Relaxed point defects in LuAlO3 (P63cm)

Each is one defect in a periodic cell, named by the atoms that it adds and removes. Nearby atoms may have rearranged, and its site needn't be the most stable one. Unless it was free, the lattice is the bulk crystal's, which may come from another functional.

One interstitial Li atom (Al42LiLu42O126, charge +1), relaxed in r2SCAN:
211
Lattice="-5.813 0 11.4596 -8.7194 -5.0342 -11.4596 -2.9065 -15.1025 0" pbc="T T T"
O -9.601 -13.571 -9.652
O -9.619 -6.587 -9.661
O -9.841 -10.051 -9.645
Lu -11.624 -16.777 -8.78
Lu -11.623 -13.426 -8.796
Lu -8.719 -11.747 -8.8
Lu -8.718 -8.391 -8.777
Lu -8.811 -5.033 -8.384
Lu -8.713 -15.096 -8.298
O -10.523 -18.414 -7.523
O -10.812 -15.109 -7.537
O -7.668 -13.284 -7.539
O -10.572 -11.886 -7.54
O -7.906 -10.063 -7.537
O -10.576 -8.242 -7.538
O -7.615 -6.754 -7.522
Li -6.71 -5.036 -6.935
O -8.713 -15.109 -5.967
O -11.623 -10.066 -5.967
O -8.698 -5.033 -5.965
Al -10.707 -18.392 -5.69
Al -13.577 -16.782 -5.734
Al -7.745 -16.795 -5.743
Al -10.658 -15.09 -5.733
Al -7.741 -13.42 -5.735
Al -10.649 -11.752 -5.735
Al -7.751 -10.083 -5.733
Al -10.669 -8.39 -5.734
Al -7.799 -6.779 -5.689
Al -10.674 -5.032 -5.736
O -11.632 -16.774 -5.58
O -11.62 -13.425 -5.562
O -8.712 -11.748 -5.56
O -8.723 -8.397 -5.579
O -11.627 -6.711 -5.56
O -5.828 -6.65 -5.554
O -5.828 -3.419 -5.554
O -7.844 -16.657 -3.937
O -13.641 -16.636 -3.925
O -10.495 -15.11 -3.926
O -13.643 -13.57 -3.927
O -7.835 -13.573 -3.927
O -10.738 -11.601 -3.927
O -4.93 -11.597 -3.927
O -13.395 -10.068 -3.928
O -7.588 -10.062 -3.925
O -10.733 -8.534 -3.926
O -4.935 -8.515 -3.937
O -7.847 -6.587 -3.903
O -10.486 -5.033 -3.931
O -4.641 -5.035 -3.886
O -7.847 -3.482 -3.903
Lu -14.535 -18.457 -3.075
Lu -11.623 -13.422 -3.071
Lu -5.814 -13.424 -3.073
Lu -8.718 -11.75 -3.069
Lu -11.626 -6.713 -3.077
Lu -5.812 -6.708 -3.052
Lu -5.814 -3.362 -3.053
Lu -2.909 -1.681 -3.075
Lu -11.633 -16.768 -3.037
Lu -8.725 -8.404 -3.035
Lu -14.535 -15.097 -2.575
Lu -8.719 -15.105 -2.577
Lu -11.628 -10.071 -2.575
Lu -5.81 -10.066 -2.576
Lu -8.726 -5.034 -2.567
Lu -2.885 -5.036 -2.549
O -12.684 -18.321 -1.81
O -15.582 -16.921 -1.818
O -9.764 -16.921 -1.808
O -12.438 -15.093 -1.807
O -6.621 -15.106 -1.818
O -9.768 -13.289 -1.813
O -3.958 -13.285 -1.818
O -12.673 -11.888 -1.809
O -6.862 -11.881 -1.814
O -9.532 -10.077 -1.807
O -3.713 -10.065 -1.814
O -6.856 -8.251 -1.806
O -12.672 -8.246 -1.816
O -9.777 -6.85 -1.81
O -3.95 -6.855 -1.805
O -12.432 -5.035 -1.81
O -6.625 -5.035 -1.811
O -3.952 -3.217 -1.808
O -14.537 -15.103 -0.237
O -8.718 -15.103 -0.238
O -11.63 -10.066 -0.237
O -5.808 -10.068 -0.234
O -8.716 -5.034 -0.241
O -2.896 -5.035 -0.228
Al -12.583 -18.45 -0.015
Al -15.514 -16.773 -0.018
Al -9.686 -16.785 -0.004
Al -12.591 -15.1 -0.003
Al -6.778 -15.103 -0.012
Al -15.506 -13.419 -0.004
Al -9.692 -13.421 -0.007
Al -3.887 -13.408 -0.02
Al -12.599 -11.753 -0.004
Al -6.788 -11.748 -0.01
Al -15.486 -10.066 0.001
Al -9.685 -10.07 -0.003
Al -3.868 -10.07 -0.005
Al -12.606 -8.396 -0.016
Al -6.778 -8.388 -0.003
Al -9.675 -6.72 -0.014
Al -3.874 -6.722 -0.002
Al -12.595 -5.033 -0.013
Al -6.772 -5.036 -0.004
Al -3.878 -3.353 -0.006
Al -0.98 -1.693 -0.017
O -14.53 -18.453 0.174
O -11.623 -16.779 0.162
O -11.629 -13.425 0.173
O -5.817 -13.422 0.164
O -14.534 -11.745 0.177
O -8.723 -11.745 0.17
O -2.906 -11.748 0.162
O -14.53 -8.385 0.167
O -8.715 -8.392 0.163
O -2.907 -8.396 0.177
O -11.622 -6.716 0.175
O -5.809 -6.712 0.171
O -5.812 -3.359 0.169
O -2.909 -1.679 0.169
O -15.429 -16.626 1.8
O -9.603 -16.638 1.806
O -12.762 -15.111 1.807
O -6.952 -15.103 1.801
O -9.606 -13.57 1.804
O -3.806 -13.547 1.796
O -12.51 -11.599 1.807
O -6.703 -11.596 1.802
O -9.856 -10.059 1.807
O -4.031 -10.085 1.811
O -12.522 -8.543 1.801
O -6.694 -8.536 1.807
O -9.583 -6.566 1.796
O -3.785 -6.57 1.807
O -12.759 -5.034 1.809
O -6.949 -5.038 1.806
O -9.584 -3.505 1.795
O -3.793 -3.507 1.804
Lu -14.504 -18.424 2.57
Lu -11.597 -6.747 2.57
Lu -11.615 -16.777 2.668
Lu -11.627 -13.424 2.657
Lu -5.839 -13.415 2.651
Lu -8.726 -11.745 2.656
Lu -8.706 -8.395 2.67
Lu -5.805 -6.713 2.663
Lu -5.813 -3.362 2.659
Lu -2.932 -1.688 2.656
Lu -8.723 -15.099 3.158
Lu -11.621 -10.074 3.16
Lu -5.811 -10.068 3.158
Lu -8.705 -5.036 3.157
Lu -2.905 -5.038 3.157
O -13.495 -16.942 3.914
O -10.822 -15.102 3.92
O -5.021 -15.101 3.918
O -7.673 -13.279 3.918
O -10.577 -11.887 3.92
O -4.763 -11.896 3.921
O -7.913 -10.07 3.92
O -4.76 -8.256 3.92
O -10.587 -8.229 3.914
O -7.665 -6.851 3.922
O -10.818 -5.034 3.934
O -5.004 -5.034 3.921
O -7.668 -3.219 3.922
O -4.767 -1.819 3.919
O -8.721 -15.1 5.492
O -11.621 -10.061 5.492
O -5.814 -10.072 5.493
O -8.694 -5.035 5.499
Al -10.664 -15.099 5.725
Al -7.753 -13.418 5.723
Al -10.651 -11.752 5.724
Al -7.76 -10.071 5.724
Al -10.652 -8.377 5.717
Al -4.835 -8.387 5.724
Al -7.723 -6.732 5.728
Al -4.847 -5.035 5.723
Al -7.725 -3.338 5.727
Al -4.842 -1.679 5.723
Al -10.543 -5.035 5.788
O -11.628 -16.784 5.895
O -11.623 -13.423 5.901
O -5.816 -13.424 5.9
O -8.72 -11.747 5.901
O -8.721 -8.388 5.894
O -5.805 -6.716 5.898
O -5.807 -3.352 5.9
O -10.492 -15.105 7.533
O -7.836 -13.57 7.534
O -7.585 -10.064 7.532
O -7.827 -6.569 7.535
O -7.83 -3.501 7.534
O -4.927 -1.531 7.533
Lu -8.721 -11.744 8.386
Lu -8.72 -8.387 8.388
Lu -5.807 -6.713 8.393
Lu -5.81 -3.356 8.388
Lu -8.721 -15.103 8.885
O -6.865 -8.247 9.65
O -6.865 -1.818 9.643
O -6.602 -5.033 9.655
O -8.724 -15.102 11.231
